Relaxed structures: AlSb/GaSb on In0.0625Ga0.9375Sb(001)

Each layer is strained to the substrate's lattice, and an alloy is one quasirandom cell.

Bulk AlSb, strained in its (001) plane (AlSb), relaxed in r2SCAN+rVV10:
{"group": "I-4m2", "cell": {"a": 4.338, "c": 6.193}, "sites": [["Al", "2a", 0, 0, 0], ["Sb", "2d", 0, 0.5, 0.75]]}

A superlattice of the two layers (6 Al, 6 Ga and 12 Sb atoms), relaxed in r2SCAN:
24
Lattice="4.3381 0 0 0 4.3381 0 0 0 36.834" pbc="T T T"
Al 0 0 0.784
Sb 2.169 0 2.331
Al 2.169 2.169 3.877
Sb 0 2.169 5.424
Al 0 0 6.971
Sb 2.169 0 8.518
Al 2.169 2.169 10.066
Sb 0 2.169 11.613
Al 0 0 13.161
Sb 2.169 0 14.709
Al 2.169 2.169 16.257
Sb 0 2.169 17.801
Ga 0 0 19.33
Sb 2.169 0 20.854
Ga 2.169 2.169 22.377
Sb 0 2.169 23.901
Ga 0 0 25.424
Sb 2.169 0 26.946
Ga 2.169 2.169 28.468
Sb 0 2.169 29.988
Ga 0 0 31.509
Sb 2.169 0 33.028
Ga 2.169 2.169 34.548
Sb 0 2.169 36.076
